Relaxed structures from a DFT study of interstitial H near the interface of monoclinic HfO2(001) on amorphous SiO2

They can include metastable forms and reference structures, such as a clean host or a free molecule. Learned potentials proposed many of the starting structures, and made any amorphous part.

A periodic cell (HHf100O356Si78, charge -1), relaxed in HSE06:
535
Lattice="11.5873 11.5557 0 -11.3424 11.5557 0 0 0 26.6217" pbc="T T T"
O -0.963 1.825 0.111
O 0.519 4.083 0.056
O 2.87 8.65 0.092
O -3.531 8.836 0.103
O 7.948 8.815 0.08
O -8 11.34 0.098
O 3.425 11.341 0.077
O -0.883 13.417 0.097
O 3.013 20.218 0.095
O 1.172 6.736 0.211
O 0.602 15.586 0.294
O -5.149 15.728 0.313
O 6.299 15.704 0.329
O 1.347 18.311 0.254
O -1.706 16.853 0.449
O -1.837 5.301 0.516
O 0.579 9.304 0.514
O -8.56 13.869 0.516
O 0.72 20.877 0.511
O -3.875 11.83 0.632
O 7.578 11.792 0.637
O 2.944 13.86 0.559
O 5.449 7.033 0.744
Hf -5.757 11.42 0.688
Hf 5.682 11.405 0.68
O -6.057 7.023 0.812
Hf 3.546 6.8 0.955
Hf -1.475 9.021 0.977
Hf 3.604 18.321 0.991
Hf -1.33 20.539 0.958
Hf 0.789 2.235 1.225
Hf 0.906 13.906 1.223
Hf -3.531 16.048 1.233
Hf -3.695 4.479 1.272
Hf 9.25 12.327 1.409
Hf -2.186 12.361 1.401
Hf 4.855 14.745 1.406
Hf -6.583 14.774 1.4
Hf -9.046 10.107 1.55
Hf 2.389 10.129 1.546
Hf 0.125 5.591 1.585
Hf 0.277 17.064 1.555
Hf -4.66 7.988 1.67
Hf 6.83 7.988 1.662
O 3.629 4.916 1.764
O 1.293 11.847 1.773
O -10.141 11.877 1.78
O -3.035 14.243 1.832
O 8.443 14.226 1.824
O 3.754 16.439 1.787
O -5.604 9.742 1.892
O 5.86 9.724 1.884
O -0.839 7.353 2.006
O -0.73 18.891 1.984
O -1.337 10.69 2.407
O 10.136 10.681 2.401
O -5.868 13.014 2.365
O 5.609 12.997 2.374
O 0.909 3.781 2.544
O -3.718 6.175 2.466
O -3.594 17.719 2.451
O -8.172 8.377 2.577
O 3.287 8.354 2.569
O -0.637 1.745 2.742
O -2.849 8.673 2.721
O 8.615 8.665 2.712
O -0.534 13.318 2.742
O 1.081 15.311 2.713
O 1.673 6.271 2.822
O -7.602 10.973 2.789
O 3.867 10.966 2.774
O -5.039 15.576 2.829
O 6.45 15.576 2.846
O 1.856 17.828 2.812
O -1.147 5.113 3.224
O -7.794 14.417 3.227
O -1.036 16.64 3.201
O 1.257 9.739 3.284
O -3.192 12.117 3.29
O 8.278 12.105 3.293
O 3.727 14.423 3.28
O 1.377 21.295 3.27
O -5.555 7.596 3.512
O 5.891 7.575 3.478
Hf -11.123 11.551 3.649
Hf 0.35 11.572 3.626
Hf 2.625 4.622 3.692
Hf -1.974 6.976 3.707
Hf 4.84 9.344 3.733
Hf -6.62 9.357 3.748
Hf 7.274 13.836 3.692
Hf -4.181 13.85 3.684
Hf 2.755 16.172 3.728
Hf -1.827 18.505 3.677
Hf -7.365 12.618 4.027
Hf 4.102 12.604 4.038
Hf 1.773 7.936 4.125
Hf -2.789 10.311 4.093
Hf 8.675 10.285 4.093
Hf 1.903 19.483 4.121
Hf -0.605 3.353 4.154
Hf -5.14 5.697 4.18
Hf -0.464 14.905 4.181
Hf -5.019 17.243 4.166
O -9.402 12.35 4.411
O 2.068 12.362 4.414
O -2.604 3.036 4.516
O 4.325 5.391 4.482
O -4.804 10.044 4.463
O 6.659 10.025 4.458
O -2.482 14.593 4.523
O 4.465 16.965 4.5
O -0.237 7.56 4.565
O -0.105 19.106 4.557
O -0.914 10.56 5.048
O 10.551 10.552 5.047
O -5.478 12.878 5.039
O 5.996 12.866 5.047
O 1.307 3.639 5.1
O -3.24 5.932 5.123
O -3.124 17.486 5.111
O 3.648 8.249 5.157
O -7.812 8.252 5.164
O 1.451 15.195 5.187
O -0.309 1.467 5.339
O 4.383 10.715 5.345
O -0.178 13.029 5.346
O 2.071 6.074 5.415
O -2.508 8.386 5.375
O -7.083 10.725 5.353
O -4.736 15.341 5.39
O 6.734 15.332 5.399
O 2.198 17.636 5.423
O -2.379 19.937 5.366
O 1.37 8.963 5.924
O -3.177 11.305 5.929
O 8.287 11.291 5.927
O -7.744 13.608 5.902
O 3.733 13.578 5.931
O 1.493 20.527 5.916
O -0.962 4.385 5.958
O 5.961 6.598 6.045
O -0.841 15.96 5.964
O -5.495 6.593 6.067
Hf 1.598 1.74 6.277
Hf -2.978 4.057 6.346
Hf -0.606 8.626 6.334
Hf -5.174 10.967 6.291
Hf 6.288 10.961 6.287
Hf 1.727 13.297 6.293
Hf -2.855 15.616 6.34
Hf -0.481 20.172 6.329
Hf 3.936 6.359 6.368
Hf 4.064 17.917 6.378
Hf -8.354 9.656 6.739
Hf 3.112 9.653 6.739
Hf -1.429 11.976 6.705
Hf 10.03 11.972 6.706
Hf -6.019 14.311 6.712
Hf 5.449 14.307 6.723
Hf 0.776 5.068 6.783
Hf -3.755 7.353 6.792
Hf 0.909 16.616 6.803
Hf -3.635 18.904 6.777
O -9.325 11.447 7.041
O 2.138 11.436 7.044
O 4.37 4.536 7.143
O -4.743 9.128 7.107
O 6.72 9.122 7.101
O -2.362 13.796 7.14
O 9.097 13.791 7.136
O 4.488 16.086 7.148
O -0.15 6.857 7.236
O -0.02 18.415 7.239
O -0.582 10.28 7.646
O -0.46 21.832 7.642
O 1.652 3.357 7.712
O -5.13 12.611 7.66
O 6.338 12.603 7.665
O -2.889 5.658 7.775
O -7.459 7.963 7.772
O 4.005 7.958 7.766
O 1.783 14.904 7.753
O -2.768 17.216 7.769
O 0.107 1.29 7.949
O -6.674 10.522 7.933
O 4.79 10.519 7.93
O 2.451 5.918 8.04
O -2.105 8.195 8.037
O 0.233 12.844 7.955
O -4.316 15.182 7.993
O 7.152 15.181 8.001
O 2.579 17.473 8.047
O -1.985 19.749 8.029
O 2.014 9.299 8.509
O -2.512 11.638 8.519
O 8.956 11.637 8.519
O -7.062 13.988 8.536
O 2.134 20.858 8.506
O -0.308 4.708 8.619
O 4.421 13.992 8.556
O -0.186 16.261 8.626
O -4.791 7.039 8.689
O 6.667 7.034 8.676
Hf -5.792 8.809 8.937
Hf 5.673 8.804 8.932
Hf -10.374 11.112 8.868
Hf 1.094 11.109 8.871
Hf -3.425 13.428 8.896
Hf 8.038 13.425 8.9
Hf 3.324 4.207 8.966
Hf 3.45 15.76 8.978
Hf -1.23 6.513 9.064
Hf -1.108 18.069 9.059
Hf 4.831 12.149 9.284
Hf -6.636 12.155 9.28
Hf 0.16 2.893 9.369
Hf -4.36 5.207 9.435
Hf 2.493 7.553 9.448
Hf -2.084 9.836 9.354
Hf 9.381 9.83 9.35
Hf 0.29 14.447 9.38
Hf -4.241 16.763 9.427
Hf 2.616 19.112 9.45
O -4.07 9.539 9.732
O 7.394 9.538 9.726
O -8.633 11.812 9.665
O 2.833 11.815 9.667
O -1.825 2.436 9.875
O 0.53 7.103 9.923
O -1.701 13.99 9.876
O -6.247 16.448 9.861
O 5.223 16.454 9.867
O 0.653 18.661 9.922
O -0.208 10.132 10.203
O -0.085 21.688 10.2
O 2.019 3.18 10.303
O -4.754 12.399 10.254
O 6.713 12.397 10.257
O 2.149 14.734 10.325
O -2.501 5.377 10.401
O -7.038 7.739 10.393
O 4.426 7.736 10.389
O -2.382 16.936 10.397
O 0.468 0.991 10.545
O -6.323 10.23 10.514
O 5.141 10.226 10.512
O -4.003 14.847 10.529
O 7.462 14.846 10.535
O 2.833 5.598 10.635
O 0.593 12.546 10.552
O 2.958 17.156 10.639
O -1.769 7.911 10.735
O -1.648 19.471 10.725
O 2.111 8.832 11.107
O -2.494 10.954 11.138
O 8.97 10.95 11.136
O -7.024 13.18 11.065
O 4.444 13.167 11.075
O 2.234 20.393 11.105
O -0.212 3.87 11.254
O -0.088 15.426 11.257
O -4.748 6.122 11.524
Hf -9.02 12.765 11.519
Hf 2.447 12.762 11.527
O -4.629 17.676 11.513
Hf -2.247 3.627 11.586
Hf 4.71 5.923 11.619
Hf -4.401 10.459 11.601
Hf 7.063 10.457 11.598
Hf -2.125 15.182 11.58
Hf 4.835 17.483 11.625
Hf 0.115 8.251 11.707
Hf 0.239 19.809 11.703
Hf -0.71 11.534 11.829
Hf 10.754 11.534 11.824
Hf -5.212 13.757 11.789
Hf 6.253 13.755 11.793
Hf -7.613 9.468 11.895
Hf 3.853 9.463 11.893
Hf 1.552 4.591 12.026
Hf 1.682 16.144 12.03
O -8.443 11.143 12.346
O 3.019 11.134 12.348
Hf -3.054 7.032 12.386
O -3.936 8.763 12.38
O 7.524 8.757 12.37
Hf -2.932 18.584 12.371
O -6.333 15.413 12.49
O 5.13 15.409 12.491
O 1.459 6.869 12.57
O 1.583 18.433 12.572
O -0.449 9.838 12.709
O -0.325 21.395 12.707
O 2.539 2.89 12.842
O -1.709 13.203 12.803
O 9.755 13.202 12.801
O -4.142 12.23 12.879
O 7.324 12.226 12.88
O 2.662 14.441 12.854
O -7.461 7.713 13
O 4.002 7.707 12.998
O -3.729 14.628 13.038
O 7.735 14.626 13.044
O -2.116 4.942 13.09
O -6.011 10.507 13.088
O 5.454 10.504 13.087
O -1.995 16.501 13.079
O -0.984 7.071 13.183
O -10.66 12.207 13.153
O 0.806 12.203 13.158
O -0.861 18.628 13.168
O 3.286 5.387 13.269
O 3.409 16.949 13.27
Si -7.349 14.663 13.537
Si 4.119 14.658 13.542
Si 2.714 6.878 13.584
O -6.567 13.157 13.597
O 4.9 13.153 13.605
Si -3.099 13.262 13.644
Si 8.367 13.259 13.645
O 0.596 16.337 13.65
Si 2.838 18.44 13.585
O 0.473 4.778 13.652
Si -0.877 5.581 13.936
Si -0.756 17.139 13.922
Si -6.319 11.611 14.23
Si 5.149 11.605 14.233
O 1.594 9.813 14.268
O 1.719 21.376 14.267
O -3.414 6.923 14.366
O -3.285 18.479 14.352
Si -10.654 11.274 14.461
Si 0.81 11.268 14.464
O 2.299 7.398 15.062
O -0.693 11 15.063
O 10.774 11.006 15.064
O -7.552 11.062 15.075
O 3.915 11.055 15.076
O -7.458 15.066 15.053
O 4.014 15.073 15.054
O 2.426 18.96 15.064
O -3.159 13.242 15.268
O 8.31 13.236 15.269
O -5.218 11.81 15.384
O 6.25 11.802 15.386
O -1.052 5.382 15.538
Si 1.608 8.789 15.534
O -0.939 16.939 15.521
Si 1.733 20.351 15.533
O -2.509 9.081 15.58
O 8.961 9.087 15.565
O 1.617 11.948 15.718
O -9.848 11.957 15.714
Si -3.263 7.642 15.78
Si -3.136 19.203 15.763
O 0.065 8.631 15.958
Si -1.119 9.752 16.015
O 0.19 20.191 15.954
Si -0.995 21.311 16.012
Si -4.466 12.945 16.232
Si 7.002 12.94 16.232
Si -8.581 11.126 16.299
Si 2.886 11.118 16.3
O -4.717 7.854 16.432
O 6.749 7.864 16.404
O -5.358 14.297 16.443
O 6.109 14.291 16.442
Si -6.754 15.138 16.489
Si 4.716 15.134 16.491
O -9.017 9.597 16.676
O 2.448 9.589 16.677
O 4.748 5.159 16.779
O 4.878 16.709 16.788
O -2.482 6.844 16.984
O -2.355 18.41 16.971
Si -1.237 5.827 17.075
Si -1.114 17.386 17.056
O -1.232 10.306 17.511
O 10.229 10.296 17.513
O -7.831 14.524 17.511
O 3.634 14.515 17.506
O 0.094 6.579 17.601
O -6.921 7.706 17.648
O 4.545 7.714 17.627
O -7.957 11.88 17.569
O 3.512 11.871 17.569
O 0.226 18.125 17.578
O -4.149 12.329 17.691
O 7.321 12.329 17.692
Si -5.413 8.312 17.796
Si 6.055 8.317 17.771
Si 4.153 6.161 17.909
O -5.17 9.898 17.884
O 6.299 9.901 17.875
Si 4.285 17.705 17.924
O 2.57 6.013 18.083
O 2.702 17.555 18.094
O -1.458 4.644 18.203
O -1.336 16.193 18.172
Si -8.287 13.25 18.373
Si 3.181 13.242 18.37
O 1.483 1.72 18.702
Si -4.446 11.082 18.712
Si 7.021 11.082 18.712
O 1.608 13.265 18.699
Si 1.166 6.37 18.778
Si 1.289 17.919 18.765
Si -1.412 10.577 19.076
Si 10.053 10.578 19.076
O -4.873 7.694 19.208
O 6.61 7.687 19.17
O 4.891 5.685 19.26
O 5.032 17.222 19.268
O -3.01 10.686 19.365
O 8.456 10.686 19.368
O -0.613 11.923 19.448
O 10.85 11.929 19.436
Si -0.661 15.916 19.65
O 1.425 19.258 19.637
Si -0.777 4.368 19.681
O 0.632 5.168 19.718
O 1.314 7.707 19.652
O -7.384 13.287 19.692
O 4.085 13.286 19.689
O 0.745 16.719 19.7
Si 0.369 1.465 19.854
O -0.73 9.38 19.93
O -5.521 11.402 19.87
O 5.944 11.398 19.868
Si 0.494 13.017 19.851
O -0.606 20.943 19.941
O -0.466 2.827 20.011
Si 6.082 6.434 20.041
O -0.345 14.379 19.99
Si -5.393 6.432 20.076
O -4.149 5.453 20.325
O -4.037 16.982 20.273
Si 0.713 8.915 20.512
O -9.654 10.111 20.456
O 1.804 10.123 20.457
Si 0.838 20.464 20.508
Si -6.538 12.347 20.686
Si 4.932 12.349 20.684
O -1.717 4.871 20.898
O -1.614 16.422 20.853
O -10.172 12.542 21.198
O 1.298 12.554 21.2
Si -3.178 5.022 21.541
O -6.08 6.816 21.499
O 5.433 6.833 21.477
O -7.675 11.54 21.545
O 3.792 11.546 21.545
O -5.535 13.282 21.519
O 5.938 13.284 21.513
Si -3.071 16.575 21.499
Si -9.277 11.226 21.584
Si 2.19 11.234 21.587
O -6.139 15.764 21.994
O 5.324 15.755 22.022
O 0.535 8.487 22.064
O -3.618 15.157 22.12
O 7.851 15.155 22.142
O 0.674 20.021 22.06
Si -5.115 14.568 22.374
Si 6.354 14.56 22.387
H 0.381 16.217 22.505
Si 5.017 5.714 22.572
Si 5.105 17.255 22.605
O -3.094 17.77 22.61
O -3.204 6.205 22.667
O -9.751 10.597 23.019
O 1.722 10.605 23.022
O 3.527 5.838 23.114
O 3.613 17.337 23.158
Si 0.744 9.34 23.423
Si 0.871 20.878 23.42
O -5.344 17.414 23.843
O -5.488 5.877 23.863
O -5.283 14.044 23.903
O 6.188 14.018 23.909
Si -3.946 18.187 23.947
O -0.565 21.362 23.948
Si -4.085 6.632 23.978
O -0.68 9.834 23.97
Si 0.349 16.043 23.952
O -4.34 8.198 24.238
O 7.11 8.193 24.211
O 10.269 12.247 24.333
O -0.23 14.571 24.288
O -0.235 2.979 24.424
O 1.705 4.662 24.368
O -1.185 12.279 24.363
O -3.163 10.432 24.506
O 8.285 10.417 24.491
O 1.83 16.124 24.54
Si 3.208 5.179 24.569
O 1.333 8.406 24.599
O -7.803 13.001 24.597
O 3.662 13.004 24.61
Si 3.315 16.69 24.634
O -0.653 17.142 24.569
O 1.467 19.959 24.603
O -0.757 5.497 24.756
Si -1.638 10.8 24.823
Si 9.812 10.761 24.805
Si -6.53 14.002 24.91
Si 4.947 13.981 24.925
O -7.195 15.46 24.932
O 4.305 15.447 24.975
Si 0.325 4.353 25.07
Si -0.365 1.605 25.215
Si -0.267 13.284 25.206
O -3.161 17.615 25.234
O -3.318 6.043 25.278
Si -4.176 9.434 25.292
Si 7.278 9.413 25.281
O 3.431 6.223 25.716
O -5.505 10.221 25.712
O 5.951 10.196 25.714
O -10.202 12.636 25.675
O 1.249 12.763 25.662
Si -1.608 17.753 25.7
O 3.582 17.766 25.742
Si -1.786 6.216 25.77
O -1.324 7.717 26.011
Si -8.567 12.664 25.99
Si 2.869 12.693 25.997
O -1.151 19.258 25.991
Si 1.375 8.217 26.199
Si 1.515 19.774 26.206
O -1.494 10.765 26.441
O 9.974 10.756 26.418
O -6.122 13.407 26.378
O 5.365 13.374 26.384
